Relaxed structures from a DFT study of a Ge vacancy near the interface of pseudomorphic Si0.75Ge0.25 on Si(001)

They can include metastable forms and reference structures, such as a clean host or a free molecule. Learned potentials proposed many of the starting structures, and made any amorphous part.

A periodic cell (Ge29Si210, charge -1, net moment 1 μB), relaxed in r2SCAN:
239
Lattice="12.174 0 0 0 12.174 0 0 0 32.9198" pbc="T T T"
Si 7.905 0.602 0.689
Si 11.552 1.853 0.695
Si 3.026 3.033 0.713
Si 6.669 4.289 0.69
Ge 10.333 5.475 0.714
Si 1.818 6.685 0.711
Si 5.459 7.928 0.707
Ge 9.111 9.137 0.712
Ge 0.618 10.31 0.692
Si 4.259 11.567 0.717
Ge 0 0.024 2.092
Si 3.647 1.216 2.086
Ge 7.298 2.447 2.085
Si 10.956 3.633 2.107
Si 2.395 4.851 2.066
Si 6.094 6.111 2.057
Si 9.739 7.31 2.118
Si 1.217 8.481 2.112
Si 4.846 9.741 2.091
Si 8.463 10.98 2.089
Ge 4.238 5.498 3.443
Si 7.9 6.714 3.438
Si 1.849 0.611 3.474
Si 5.459 1.8 3.467
Si 9.149 3.034 3.481
Si 0.588 4.277 3.465
Si 11.564 7.896 3.48
Si 3.026 9.139 3.47
Si 6.662 10.355 3.465
Ge 10.294 11.566 3.503
Si 6.076 0.004 4.846
Si 3.6 7.322 4.844
Si 7.288 8.519 4.796
Si 10.953 9.706 4.842
Si 2.447 10.974 4.834
Si 9.705 1.245 4.894
Ge 1.194 2.437 4.875
Ge 4.861 3.629 4.883
Ge 8.521 4.885 4.858
Si 12.162 6.08 4.862
Si 7.878 0.638 6.231
Si 1.806 6.692 6.226
Ge 5.472 7.885 6.204
Ge 9.116 9.081 6.229
Ge 0.597 10.368 6.234
Si 4.247 11.615 6.206
Si 11.513 1.83 6.274
Si 3.018 3.052 6.286
Si 6.701 4.255 6.271
Si 10.366 5.473 6.264
Si 12.143 0.033 7.648
Si 3.641 1.227 7.623
Si 7.299 2.437 7.627
Si 10.941 3.655 7.647
Si 2.415 4.887 7.619
Si 6.069 6.057 7.63
Si 1.198 8.503 7.597
Ge 4.868 9.78 7.599
Ge 8.509 10.979 7.641
Si 9.709 7.249 7.651
Si 1.807 0.622 8.981
Si 5.472 1.85 8.979
Si 9.117 3.027 9.018
Si 0.604 4.268 8.996
Si 4.246 5.45 8.984
Si 7.882 6.643 9.003
Ge 11.55 7.924 9.03
Ge 2.999 9.154 9.008
Si 6.669 10.368 9.025
Si 10.349 11.583 9.048
Si 1.267 2.461 10.346
Ge 6.02 0.02 10.415
Si 9.707 1.214 10.414
Si 4.815 3.634 10.366
Si 8.447 4.822 10.386
Si 0.017 6.066 10.396
Ge 3.65 7.271 10.408
Ge 7.297 8.515 10.39
Si 10.965 9.784 10.44
Si 2.429 11.015 10.378
Ge 11.62 1.783 11.749
Ge 10.3 5.492 11.742
Si 7.877 0.636 11.803
Si 3.092 2.855 11.761
Si 6.613 4.232 11.768
Si 1.819 6.622 11.8
Si 5.465 7.933 11.806
Si 9.135 9.176 11.785
Si 0.66 10.363 11.768
Ge 4.049 11.951 11.903
Si 2.444 4.736 13.098
Si 6.047 6.078 13.146
Si 9.689 7.338 13.135
Si 1.272 8.515 13.112
Ge 4.854 9.866 13.115
Si 0.29 0.042 13.182
Si 7.022 2.364 13.176
Ge 10.872 3.612 13.177
Si 8.59 11.013 13.157
Si 2.333 0.699 14.473
Si 8.936 3.018 14.509
Si 0.618 4.211 14.499
Si 4.223 5.432 14.509
Si 7.878 6.702 14.508
Ge 11.569 7.946 14.487
Si 3.063 9.123 14.532
Si 6.739 10.396 14.527
Si 10.501 11.61 14.479
Si 5.053 1.689 14.557
Si 6.04 0.005 15.902
Ge 9.721 1.219 15.878
Ge 1.293 2.382 15.877
Si 4.833 3.622 15.9
Si 8.481 4.873 15.878
Ge 0.02 6.054 15.892
Si 3.656 7.281 15.872
Si 7.303 8.541 15.871
Si 10.972 9.789 15.889
Si 2.491 10.969 15.88
Si 6.674 4.248 17.248
Si 5.481 7.907 17.239
Si 9.135 9.14 17.235
Si 0.632 10.382 17.236
Si 7.872 0.596 17.267
Si 11.579 1.823 17.263
Si 3.056 3.08 17.326
Si 10.318 5.455 17.251
Si 1.859 6.704 17.279
Si 4.274 11.52 17.304
Si 12.172 0.002 18.626
Si 3.659 1.209 18.632
Si 7.301 2.434 18.621
Si 10.96 3.649 18.62
Si 6.079 6.082 18.612
Si 9.738 7.305 18.6
Si 1.228 8.542 18.608
Si 4.876 9.704 18.65
Si 8.505 10.945 18.619
Si 2.434 4.893 18.668
Si 1.825 0.612 19.99
Si 5.48 1.821 19.994
Si 9.132 3.037 19.982
Si 0.597 4.271 19.998
Si 4.269 5.489 20.007
Si 7.912 6.694 19.971
Si 11.567 7.917 19.964
Si 3.039 9.125 19.999
Si 6.699 10.329 20
Si 10.337 11.56 19.978
Si 9.735 1.211 21.346
Si 8.521 4.87 21.339
Si 12.166 6.099 21.35
Si 10.951 9.734 21.34
Si 1.211 2.438 21.351
Si 4.871 3.651 21.355
Si 3.649 7.307 21.367
Si 7.307 8.508 21.357
Si 2.432 10.958 21.353
Si 6.088 12.167 21.352
Si 7.912 0.603 22.714
Si 11.559 1.824 22.71
Si 3.039 3.046 22.712
Si 6.698 4.26 22.711
Si 10.341 5.482 22.709
Si 1.818 6.696 22.718
Si 5.478 7.914 22.721
Si 9.132 9.124 22.714
Si 0.601 10.346 22.708
Si 4.258 11.566 22.713
Si 3.647 1.219 24.074
Si 7.303 2.432 24.073
Si 10.95 3.653 24.071
Si 2.427 4.869 24.077
Si 6.084 6.084 24.077
Si 9.735 7.301 24.08
Si 1.21 8.524 24.077
Si 4.868 9.741 24.078
Si 8.52 10.952 24.076
Si 12.167 12.172 24.073
Si 1.819 0.61 25.435
Si 5.473 1.826 25.434
Si 9.126 3.042 25.437
Si 0.601 4.261 25.438
Si 4.255 5.477 25.436
Si 7.908 6.694 25.44
Si 11.56 7.912 25.441
Si 3.038 9.133 25.436
Si 6.692 10.348 25.439
Si 10.343 11.565 25.44
Si 6.08 0.001 26.799
Si 9.733 1.218 26.803
Si 1.21 2.436 26.8
Si 4.862 3.65 26.798
Si 8.513 4.865 26.802
Si 12.166 6.086 26.803
Si 3.645 7.305 26.796
Si 7.299 8.521 26.801
Si 10.95 9.739 26.803
Si 2.429 10.959 26.798
Si 7.903 0.61 28.163
Si 11.56 1.829 28.166
Si 3.038 3.045 28.162
Si 6.685 4.258 28.164
Si 10.338 5.474 28.163
Si 1.821 6.697 28.161
Si 5.471 7.911 28.157
Si 9.123 9.132 28.165
Si 0.604 10.349 28.161
Si 4.252 11.568 28.163
Si 12.171 0.001 29.524
Si 3.644 1.221 29.528
Si 7.29 2.432 29.529
Si 10.948 3.653 29.533
Si 2.429 4.872 29.523
Si 6.07 6.084 29.523
Si 9.725 7.301 29.521
Si 1.213 8.524 29.524
Si 4.864 9.736 29.517
Si 8.512 10.96 29.527
Si 1.819 0.61 30.892
Si 5.465 1.828 30.899
Si 9.116 3.04 30.89
Si 0.607 4.264 30.889
Si 4.247 5.481 30.895
Si 7.893 6.697 30.881
Si 11.555 7.908 30.875
Si 3.045 9.127 30.886
Si 6.682 10.351 30.885
Si 10.343 11.574 30.883
Si 8.485 4.867 32.237
Si 0.009 6.097 32.245
Si 7.265 8.517 32.241
Si 10.944 9.736 32.22
Si 2.463 10.96 32.241
Si 9.732 1.219 32.258
Si 1.21 2.437 32.255
Si 4.846 3.654 32.263
Si 3.639 7.305 32.266
Si 6.076 12.172 32.258

A periodic cell (Ge29Si210, charge -4), relaxed in r2SCAN:
239
Lattice="12.174 0 0 0 12.174 0 0 0 32.9198" pbc="T T T"
Si 7.928 0.606 0.7
Si 11.574 1.864 0.706
Si 3.047 3.036 0.721
Si 6.69 4.291 0.704
Ge 10.354 5.482 0.73
Si 1.84 6.688 0.721
Si 5.48 7.929 0.72
Ge 9.131 9.141 0.727
Ge 0.637 10.313 0.702
Si 4.278 11.57 0.726
Ge 0.029 0.034 2.104
Si 3.676 1.222 2.096
Ge 7.332 2.451 2.104
Si 10.989 3.644 2.128
Si 2.423 4.855 2.077
Si 6.123 6.115 2.075
Si 9.767 7.32 2.141
Si 1.247 8.485 2.124
Si 4.872 9.745 2.104
Si 8.491 10.989 2.107
Si 1.883 0.618 3.487
Si 5.489 1.804 3.481
Si 9.19 3.038 3.506
Si 0.626 4.29 3.489
Ge 4.267 5.501 3.46
Si 7.932 6.715 3.463
Si 11.601 7.905 3.501
Si 3.056 9.144 3.487
Si 6.69 10.362 3.48
Ge 10.328 11.579 3.524
Si 7.32 8.529 4.812
Si 2.491 10.985 4.85
Si 6.111 0.012 4.865
Si 9.754 1.254 4.931
Ge 1.237 2.443 4.895
Ge 4.897 3.632 4.904
Ge 8.569 4.888 4.89
Si 0.034 6.098 4.893
Si 3.631 7.327 4.864
Si 11.006 9.723 4.859
Ge 5.502 7.896 6.224
Ge 9.165 9.09 6.225
Si 4.284 11.629 6.232
Si 7.915 0.648 6.252
Si 11.575 1.833 6.317
Si 3.058 3.056 6.314
Si 6.74 4.257 6.294
Si 10.427 5.468 6.301
Si 1.85 6.713 6.272
Ge 0.654 10.388 6.267
Si 2.451 4.889 7.648
Si 6.106 6.065 7.642
Si 9.754 7.265 7.649
Si 1.26 8.54 7.649
Ge 4.905 9.793 7.627
Ge 8.572 10.982 7.644
Si 0.057 0.047 7.708
Si 3.691 1.238 7.661
Si 7.334 2.443 7.659
Si 11.022 3.654 7.7
Si 5.51 1.863 9.027
Si 9.171 3.031 9.03
Si 4.283 5.457 8.996
Si 7.931 6.656 8.995
Ge 11.587 7.937 9.038
Si 6.736 10.362 9.019
Si 1.895 0.656 9.078
Si 0.694 4.244 9.086
Ge 3.053 9.22 9.094
Si 10.411 11.589 9.055
Ge 6.129 0.006 10.407
Si 9.788 1.22 10.414
Si 4.858 3.67 10.403
Si 8.5 4.844 10.373
Si 0.046 6.08 10.404
Ge 3.675 7.276 10.419
Ge 7.336 8.509 10.396
Si 1.419 2.467 10.512
Si 11.006 9.791 10.455
Si 2.519 11.088 10.529
Si 6.696 4.229 11.749
Ge 10.331 5.502 11.746
Si 7.965 0.652 11.789
Ge 11.668 1.802 11.779
Si 1.816 6.685 11.805
Si 5.51 7.865 11.806
Si 9.164 9.179 11.796
Si 0.677 10.398 11.812
Si 3.264 2.96 11.993
Ge 4.329 11.833 12.036
Si 6.995 2.337 13.121
Si 2.422 4.85 13.125
Si 6.064 6.029 13.147
Si 9.69 7.332 13.142
Si 1.257 8.54 13.134
Si 0.21 0.033 13.235
Ge 10.862 3.618 13.188
Ge 4.906 9.728 13.152
Si 8.565 10.999 13.161
Si 4.604 1.578 13.93
Si 2.158 0.68 14.542
Si 8.894 2.997 14.463
Si 0.6 4.222 14.505
Si 4.213 5.455 14.525
Si 7.875 6.685 14.508
Ge 11.552 7.944 14.501
Si 3.044 9.123 14.549
Si 10.438 11.589 14.498
Si 6.731 10.372 14.554
Si 5.863 0.078 15.683
Si 4.726 3.467 15.682
Ge 9.637 1.208 15.869
Ge 1.184 2.381 15.912
Si 8.435 4.832 15.858
Ge 12.154 6.045 15.903
Si 3.632 7.287 15.887
Si 7.289 8.515 15.878
Si 10.925 9.772 15.905
Si 2.409 10.95 15.902
Si 7.713 0.578 17.148
Si 6.554 4.164 17.119
Si 10.262 5.432 17.245
Si 5.455 7.9 17.242
Si 9.096 9.119 17.247
Si 4.246 11.523 17.239
Si 11.482 1.816 17.273
Si 3.03 3.056 17.262
Si 1.828 6.687 17.281
Si 0.581 10.344 17.255
Si 6.028 6.015 18.541
Si 3.619 1.194 18.59
Si 7.231 2.409 18.554
Si 10.899 3.638 18.628
Si 2.409 4.855 18.637
Si 9.696 7.28 18.6
Si 1.184 8.513 18.619
Si 4.839 9.716 18.618
Si 8.425 10.962 18.558
Si 12.119 12.163 18.616
Si 9.055 3.018 19.95
Si 7.853 6.651 19.933
Si 10.27 11.552 19.942
Si 1.789 0.602 19.962
Si 5.435 1.808 19.962
Si 0.566 4.251 19.978
Si 4.235 5.469 19.979
Si 11.525 7.89 19.968
Si 3.011 9.119 19.98
Si 6.657 10.324 19.977
Si 9.688 1.202 21.321
Si 1.182 2.423 21.334
Si 4.839 3.635 21.335
Si 8.475 4.848 21.322
Si 12.137 6.075 21.342
Si 3.623 7.294 21.342
Si 7.265 8.486 21.318
Si 10.903 9.728 21.314
Si 2.398 10.952 21.333
Si 6.053 12.161 21.332
Si 7.877 0.594 22.699
Si 11.523 1.814 22.686
Si 3.011 3.036 22.698
Si 6.662 4.248 22.702
Si 10.306 5.461 22.692
Si 1.795 6.685 22.701
Si 5.449 7.904 22.703
Si 9.091 9.105 22.687
Si 0.564 10.339 22.684
Si 4.227 11.56 22.698
Si 3.625 1.212 24.064
Si 7.28 2.424 24.065
Si 10.927 3.64 24.059
Si 2.408 4.862 24.065
Si 6.061 6.078 24.067
Si 9.711 7.29 24.06
Si 1.187 8.518 24.057
Si 4.845 9.735 24.062
Si 8.492 10.939 24.057
Si 12.141 12.165 24.055
Si 1.797 0.605 25.423
Si 5.454 1.82 25.43
Si 9.107 3.034 25.43
Si 0.583 4.254 25.427
Si 4.237 5.473 25.43
Si 7.89 6.688 25.432
Si 11.54 7.905 25.425
Si 3.018 9.128 25.424
Si 6.672 10.342 25.43
Si 10.321 11.555 25.424
Si 9.723 1.21 26.794
Si 1.2 2.433 26.793
Si 4.854 3.649 26.794
Si 8.505 4.861 26.795
Si 12.157 6.083 26.792
Si 3.635 7.305 26.791
Si 7.29 8.518 26.795
Si 10.941 9.734 26.791
Si 2.418 10.957 26.79
Si 6.07 12.17 26.796
Si 7.898 0.607 28.16
Si 11.553 1.826 28.16
Si 3.031 3.043 28.159
Si 6.68 4.256 28.162
Si 10.333 5.472 28.158
Si 1.814 6.696 28.157
Si 5.465 7.909 28.157
Si 9.118 9.131 28.161
Si 0.597 10.347 28.155
Si 4.245 11.565 28.161
Si 0 0.003 29.523
Si 3.648 1.222 29.529
Si 7.295 2.433 29.53
Si 10.951 3.654 29.532
Si 2.433 4.874 29.523
Si 6.076 6.085 29.525
Si 9.73 7.301 29.521
Si 1.216 8.526 29.524
Si 4.866 9.738 29.52
Si 8.517 10.961 29.529
Si 1.827 0.611 30.894
Si 5.473 1.829 30.903
Si 9.123 3.044 30.895
Si 0.613 4.266 30.892
Si 4.256 5.481 30.9
Si 7.902 6.699 30.887
Si 11.562 7.909 30.88
Si 3.05 9.127 30.891
Si 6.69 10.353 30.89
Si 10.351 11.577 30.889
Si 8.501 4.872 32.247
Si 7.282 8.52 32.249
Si 10.959 9.739 32.225
Si 2.479 10.965 32.246
Si 6.094 0.002 32.266
Si 9.751 1.226 32.266
Si 1.226 2.442 32.259
Si 4.865 3.657 32.271
Si 0.026 6.1 32.251
Si 3.657 7.308 32.273

A periodic cell (Ge29Si210, charge -3, net moment 1 μB), relaxed in r2SCAN:
239
Lattice="12.174 0 0 0 12.174 0 0 0 32.9198" pbc="T T T"
Si 7.916 0.602 0.696
Si 11.564 1.857 0.7
Si 3.038 3.033 0.718
Si 6.679 4.288 0.698
Ge 10.343 5.477 0.722
Si 1.829 6.685 0.717
Si 5.47 7.927 0.714
Ge 9.121 9.138 0.721
Ge 0.629 10.311 0.699
Si 4.269 11.567 0.724
Ge 0.014 0.029 2.098
Si 3.659 1.217 2.092
Ge 7.311 2.446 2.095
Si 10.969 3.635 2.117
Si 2.406 4.851 2.071
Si 6.104 6.11 2.066
Si 9.749 7.312 2.13
Si 1.231 8.481 2.118
Si 4.858 9.74 2.098
Si 8.474 10.982 2.099
Si 7.91 6.713 3.449
Si 1.864 0.613 3.482
Si 5.469 1.8 3.476
Si 9.164 3.034 3.492
Si 0.603 4.279 3.473
Ge 4.247 5.498 3.452
Si 11.58 7.898 3.487
Si 3.04 9.138 3.478
Si 6.673 10.356 3.474
Ge 10.308 11.572 3.512
Si 7.299 8.521 4.805
Si 10.977 9.712 4.844
Si 2.467 10.975 4.84
Si 6.088 0.005 4.856
Si 9.722 1.247 4.91
Ge 1.21 2.438 4.886
Ge 4.87 3.629 4.894
Ge 8.533 4.884 4.87
Si 0.003 6.082 4.871
Si 3.61 7.321 4.856
Si 7.89 0.641 6.242
Si 1.819 6.691 6.244
Ge 5.481 7.888 6.217
Ge 9.141 9.083 6.22
Ge 0.622 10.369 6.244
Si 4.26 11.618 6.22
Si 11.536 1.83 6.292
Si 3.03 3.054 6.303
Si 6.709 4.256 6.282
Si 10.384 5.47 6.273
Si 3.657 1.23 7.64
Si 7.305 2.44 7.64
Si 2.426 4.887 7.64
Si 6.083 6.061 7.641
Si 9.725 7.254 7.644
Si 1.211 8.504 7.614
Ge 4.88 9.785 7.618
Ge 8.542 10.974 7.633
Si 0 0.03 7.665
Si 10.962 3.656 7.661
Si 1.832 0.637 9.014
Si 5.479 1.856 9.003
Si 9.131 3.033 9.018
Si 0.62 4.266 9.028
Si 4.262 5.457 8.999
Si 7.907 6.649 8.998
Ge 11.556 7.919 9.038
Ge 3.008 9.158 9.034
Si 6.711 10.351 9.016
Si 10.374 11.583 9.048
Ge 6.125 0.016 10.388
Si 9.721 1.214 10.399
Si 1.271 2.458 10.396
Si 4.861 3.663 10.389
Si 8.47 4.837 10.379
Si 0.025 6.07 10.417
Ge 3.664 7.275 10.434
Ge 7.312 8.502 10.402
Si 10.953 9.775 10.444
Si 2.402 11.011 10.412
Si 7.918 0.687 11.82
Ge 11.592 1.801 11.765
Si 3.087 3.007 11.798
Si 6.685 4.209 11.78
Ge 10.307 5.497 11.759
Si 1.819 6.658 11.822
Si 5.499 7.877 11.835
Si 9.126 9.184 11.81
Si 0.623 10.358 11.793
Ge 4.231 11.654 11.816
Si 1.255 8.525 13.137
Si 6.977 2.349 13.206
Ge 10.872 3.627 13.211
Si 2.457 4.827 13.16
Si 6.074 6.028 13.166
Si 9.682 7.341 13.152
Ge 4.904 9.753 13.194
Si 8.516 11.017 13.167
Si 0.091 12.169 13.194
Si 3.975 1.374 13.273
Si 2.005 0.622 14.469
Si 8.908 3.024 14.483
Si 0.623 4.223 14.514
Si 7.874 6.722 14.533
Ge 11.554 7.946 14.509
Si 10.378 11.589 14.51
Si 4.301 5.314 14.57
Si 3.052 9.085 14.559
Si 6.691 10.525 14.601
Si 5.972 0.294 15.838
Si 4.965 3.35 15.82
Ge 9.673 1.24 15.898
Ge 1.262 2.394 15.909
Si 8.468 4.869 15.888
Ge 0.014 6.054 15.914
Si 3.684 7.22 15.876
Si 7.284 8.596 15.873
Si 10.946 9.787 15.91
Si 2.47 10.957 15.886
Si 6.642 4.231 17.238
Si 5.482 7.914 17.245
Si 0.624 10.369 17.244
Si 4.298 11.582 17.245
Si 7.819 0.592 17.27
Si 11.55 1.827 17.272
Si 3.128 3.044 17.265
Si 10.304 5.449 17.26
Si 1.872 6.686 17.283
Si 9.117 9.142 17.255
Si 12.165 0 18.628
Si 3.646 1.203 18.634
Si 7.307 2.441 18.631
Si 10.95 3.647 18.635
Si 2.456 4.848 18.631
Si 6.087 6.076 18.604
Si 9.729 7.301 18.608
Si 1.229 8.529 18.609
Si 4.863 9.742 18.609
Si 8.5 10.962 18.625
Si 1.819 0.609 19.993
Si 5.478 1.823 19.988
Si 9.126 3.037 19.999
Si 0.613 4.262 19.983
Si 4.27 5.482 19.99
Si 7.906 6.693 19.978
Si 11.567 7.91 19.965
Si 3.047 9.134 19.984
Si 6.686 10.335 19.987
Si 10.337 11.557 19.983
Si 8.522 4.871 21.349
Si -0.001 6.089 21.342
Si 3.65 7.305 21.349
Si 10.955 9.731 21.342
Si 6.086 12.169 21.349
Si 9.739 1.209 21.354
Si 1.211 2.435 21.352
Si 4.871 3.65 21.351
Si 7.3 8.515 21.35
Si 2.43 10.955 21.351
Si 7.912 0.601 22.714
Si 11.562 1.824 22.716
Si 3.041 3.045 22.711
Si 6.696 4.259 22.713
Si 10.348 5.481 22.71
Si 1.824 6.696 22.71
Si 5.476 7.91 22.714
Si 9.13 9.126 22.71
Si 0.606 10.341 22.711
Si 4.259 11.565 22.711
Si 3.65 1.217 24.073
Si 7.305 2.431 24.074
Si 10.954 3.653 24.075
Si 2.43 4.869 24.074
Si 6.085 6.084 24.077
Si 9.738 7.303 24.077
Si 1.216 8.519 24.077
Si 4.869 9.739 24.075
Si 8.524 10.952 24.077
Si -0.001 12.17 24.075
Si 1.825 0.609 25.438
Si 5.477 1.824 25.436
Si 9.129 3.042 25.439
Si 0.606 4.261 25.44
Si 4.257 5.477 25.437
Si 7.912 6.693 25.44
Si 11.563 7.912 25.441
Si 3.043 9.131 25.438
Si 6.695 10.345 25.439
Si 10.348 11.564 25.442
Si 9.739 1.217 26.805
Si 1.216 2.435 26.803
Si 4.867 3.65 26.799
Si 8.518 4.865 26.803
Si 12.171 6.086 26.805
Si 3.651 7.304 26.799
Si 7.305 8.519 26.802
Si 10.957 9.739 26.805
Si 2.435 10.958 26.801
Si 6.085 12.172 26.8
Si 7.91 0.608 28.164
Si 11.566 1.829 28.168
Si 3.044 3.044 28.165
Si 6.691 4.257 28.166
Si 10.344 5.473 28.165
Si 1.826 6.698 28.164
Si 5.478 7.909 28.161
Si 9.13 9.132 28.167
Si 0.611 10.35 28.165
Si 4.259 11.566 28.167
Si 0.004 0.002 29.528
Si 3.652 1.22 29.532
Si 7.298 2.431 29.532
Si 10.955 3.653 29.537
Si 2.436 4.873 29.527
Si 6.079 6.083 29.528
Si 9.733 7.3 29.525
Si 1.22 8.525 29.529
Si 4.871 9.735 29.522
Si 8.52 10.96 29.531
Si 1.828 0.61 30.896
Si 5.474 1.827 30.904
Si 9.123 3.041 30.895
Si 0.615 4.265 30.893
Si 4.256 5.48 30.901
Si 7.902 6.697 30.886
Si 11.563 7.908 30.88
Si 3.053 9.126 30.892
Si 6.691 10.351 30.891
Si 10.351 11.575 30.888
Si 8.494 4.867 32.244
Si 7.275 8.516 32.246
Si 10.953 9.736 32.225
Si 2.473 10.962 32.246
Si 9.742 1.22 32.264
Si 1.22 2.438 32.259
Si 4.857 3.653 32.269
Si 0.019 6.097 32.25
Si 3.649 7.305 32.271
Si 6.087 12.172 32.264

A periodic cell (Ge29Si210, charge -3, net moment 1 μB), relaxed in r2SCAN:
239
Lattice="12.174 0 0 0 12.174 0 0 0 32.9198" pbc="T T T"
Si 7.917 0.603 0.699
Si 11.565 1.86 0.703
Si 3.039 3.036 0.721
Si 6.681 4.291 0.702
Ge 10.345 5.48 0.727
Si 1.83 6.688 0.721
Si 5.471 7.929 0.72
Ge 9.122 9.139 0.726
Ge 0.629 10.312 0.703
Si 4.27 11.568 0.727
Ge 0.015 0.032 2.102
Si 3.661 1.22 2.096
Ge 7.314 2.448 2.099
Si 10.972 3.639 2.122
Si 2.41 4.855 2.078
Si 6.109 6.113 2.074
Si 9.752 7.315 2.139
Si 1.232 8.483 2.126
Si 4.857 9.743 2.105
Si 8.475 10.984 2.105
Si 1.866 0.617 3.487
Si 5.471 1.804 3.48
Si 9.168 3.037 3.498
Si 0.607 4.283 3.482
Ge 4.251 5.504 3.461
Si 7.914 6.716 3.462
Si 11.582 7.902 3.5
Si 3.039 9.143 3.49
Si 6.672 10.359 3.482
Ge 10.309 11.577 3.517
Si 7.298 8.525 4.818
Si 6.09 0.011 4.863
Si 9.725 1.253 4.92
Ge 1.213 2.441 4.894
Ge 4.874 3.632 4.902
Ge 8.54 4.884 4.882
Si 0.009 6.085 4.885
Si 3.615 7.327 4.869
Si 10.977 9.721 4.854
Si 2.464 10.983 4.853
Si 7.89 0.651 6.25
Ge 5.482 7.895 6.239
Ge 9.139 9.095 6.23
Si 4.262 11.626 6.23
Si 11.539 1.834 6.304
Si 3.034 3.055 6.312
Si 6.712 4.258 6.293
Si 10.392 5.467 6.289
Si 1.826 6.694 6.259
Ge 0.617 10.384 6.261
Si 9.727 7.26 7.643
Si 1.216 8.516 7.62
Ge 4.886 9.801 7.636
Ge 8.54 10.99 7.647
Si 12.169 0.044 7.694
Si 3.663 1.234 7.656
Si 7.306 2.446 7.656
Si 10.972 3.652 7.686
Si 2.433 4.883 7.654
Si 6.082 6.057 7.657
Si 1.842 0.643 9.036
Si 5.481 1.862 9.025
Si 9.13 3.036 9.037
Si 4.266 5.436 9.024
Si 7.911 6.659 9.001
Ge 11.557 7.927 9.032
Ge 3.012 9.168 9.046
Si 6.712 10.383 9.041
Si 0.639 4.255 9.054
Si 10.358 11.606 9.077
Ge 6.122 0.045 10.439
Si 1.309 2.453 10.443
Si 4.873 3.648 10.438
Si 8.479 4.852 10.384
Si 0.03 6.08 10.408
Ge 3.664 7.271 10.427
Ge 7.317 8.519 10.394
Si 10.95 9.777 10.438
Si 2.406 11.016 10.436
Si 9.688 1.231 10.452
Ge 11.597 1.804 11.771
Si 6.708 4.234 11.803
Ge 10.321 5.512 11.753
Si 1.818 6.661 11.812
Si 5.502 7.884 11.807
Si 9.127 9.194 11.806
Si 0.613 10.353 11.791
Si 7.876 0.736 11.917
Si 3.131 2.972 11.889
Ge 4.232 11.647 11.861
Si 6.092 6.068 13.149
Si 9.69 7.35 13.147
Si 1.247 8.522 13.133
Ge 10.931 3.655 13.201
Si 2.472 4.847 13.159
Ge 4.895 9.718 13.187
Si 8.495 11.008 13.176
Si 0.041 12.148 13.19
Si 7.04 2.483 13.34
Si 3.903 1.271 13.428
Si 1.907 0.578 14.505
Si 9.012 3.067 14.5
Si 0.654 4.242 14.518
Si 4.295 5.43 14.538
Si 7.897 6.706 14.528
Ge 11.554 7.946 14.511
Si 10.351 11.573 14.517
Si 3.031 9.101 14.554
Si 6.697 10.418 14.593
Si 5.894 0.173 15.691
Si 5.005 3.476 15.661
Ge 9.671 1.235 15.893
Ge 1.247 2.397 15.908
Si 8.512 4.882 15.897
Ge 0.024 6.062 15.917
Si 3.67 7.27 15.885
Si 7.298 8.541 15.883
Si 10.933 9.775 15.915
Si 2.429 10.936 15.907
Si 7.743 0.588 17.168
Si 3.186 3.028 17.169
Si 6.652 4.237 17.19
Si 5.482 7.908 17.249
Si 4.292 11.542 17.218
Si 11.542 1.822 17.277
Si 10.325 5.464 17.275
Si 1.877 6.684 17.286
Si 9.111 9.134 17.261
Si 0.6 10.345 17.261
Si 3.666 1.197 18.579
Si 7.283 2.426 18.574
Si 10.949 3.644 18.634
Si 2.484 4.816 18.583
Si 6.084 6.06 18.586
Si 9.733 7.305 18.62
Si 1.221 8.514 18.622
Si 4.857 9.731 18.609
Si 8.467 10.983 18.576
Si 12.16 12.168 18.627
Si 1.835 0.611 19.959
Si 5.475 1.816 19.962
Si 9.105 3.024 19.964
Si 0.633 4.248 19.956
Si 4.27 5.466 19.972
Si 7.901 6.682 19.966
Si 11.565 7.903 19.979
Si 3.045 9.123 19.984
Si 6.684 10.336 19.972
Si 10.312 11.557 19.957
Si 9.727 1.206 21.334
Si 1.218 2.425 21.334
Si 4.871 3.638 21.336
Si 8.514 4.855 21.33
Si 0.009 6.071 21.33
Si 3.648 7.289 21.338
Si 7.297 8.511 21.334
Si 10.943 9.736 21.329
Si 2.433 10.958 21.333
Si 6.083 12.168 21.333
Si 7.907 0.597 22.702
Si 11.56 1.818 22.693
Si 3.042 3.038 22.7
Si 6.693 4.25 22.703
Si 10.348 5.463 22.69
Si 1.824 6.685 22.704
Si 5.474 7.904 22.701
Si 9.124 9.119 22.699
Si 0.601 10.347 22.692
Si 4.258 11.563 22.701
Si 3.649 1.213 24.067
Si 7.303 2.424 24.067
Si 10.954 3.642 24.063
Si 2.431 4.861 24.069
Si 6.085 6.078 24.066
Si 9.739 7.291 24.059
Si 1.213 8.519 24.06
Si 4.866 9.733 24.063
Si 8.518 10.946 24.067
Si 12.169 12.169 24.063
Si 1.821 0.606 25.43
Si 5.475 1.82 25.431
Si 9.129 3.035 25.431
Si 0.605 4.254 25.432
Si 4.258 5.472 25.43
Si 7.914 6.687 25.429
Si 11.562 7.907 25.427
Si 3.039 9.127 25.426
Si 6.692 10.34 25.431
Si 10.345 11.56 25.431
Si 9.738 1.212 26.799
Si 1.215 2.431 26.798
Si 4.868 3.647 26.796
Si 8.519 4.86 26.796
Si 12.171 6.083 26.795
Si 3.649 7.301 26.791
Si 7.305 8.514 26.794
Si 10.955 9.734 26.794
Si 2.433 10.954 26.793
Si 6.083 12.167 26.796
Si 7.909 0.605 28.161
Si 11.565 1.826 28.165
Si 3.043 3.043 28.162
Si 6.691 4.255 28.162
Si 10.344 5.472 28.16
Si 1.825 6.696 28.158
Si 5.477 7.907 28.155
Si 9.129 9.129 28.161
Si 0.609 10.346 28.158
Si 4.256 11.564 28.162
Si 0.004 -0.001 29.526
Si 3.652 1.219 29.53
Si 7.299 2.429 29.53
Si 10.956 3.652 29.534
Si 2.436 4.872 29.524
Si 6.079 6.082 29.525
Si 9.733 7.299 29.522
Si 1.22 8.523 29.526
Si 4.872 9.733 29.519
Si 8.521 10.957 29.529
Si 1.828 0.61 30.896
Si 5.474 1.827 30.903
Si 9.124 3.041 30.895
Si 0.615 4.266 30.893
Si 4.256 5.481 30.9
Si 7.902 6.697 30.886
Si 11.563 7.908 30.88
Si 3.053 9.125 30.891
Si 6.691 10.35 30.89
Si 10.351 11.573 30.888
Si 8.496 4.869 32.246
Si 7.276 8.517 32.25
Si 10.954 9.736 32.227
Si 2.474 10.961 32.247
Si 9.744 1.22 32.265
Si 1.221 2.44 32.26
Si 4.858 3.655 32.27
Si 0.02 6.099 32.252
Si 3.651 7.305 32.274
Si 6.087 12.172 32.265
